Relaxed crystal structures

MnSn (P63/mmc), relaxed in r2SCAN:
{"group": "P6_3/mmc", "cell": {"a": 4.026, "c": 5.925}, "sites": [["Mn", "2a", 0, 0, 0], ["Sn", "2c", "1/3", "2/3", 0.25]]}

Mn9Bi8 (P-6m2), relaxed in r2SCAN:
{"group": "P-6m2", "cell": {"a": 8.762, "c": 6.063}, "sites": [["Mn", "1a", 0, 0, 0], ["Mn", "6n", 0.8324, 0.1676, 0.2478], ["Mn", "2h", "1/3", "2/3", 0.2688], ["Bi", "3j", 0.1786, 0.8214, 0], ["Bi", "1e", "2/3", "1/3", 0], ["Bi", "1b", 0, 0, 0.5], ["Bi", "3k", 0.5031, 0.4969, 0.5]]}
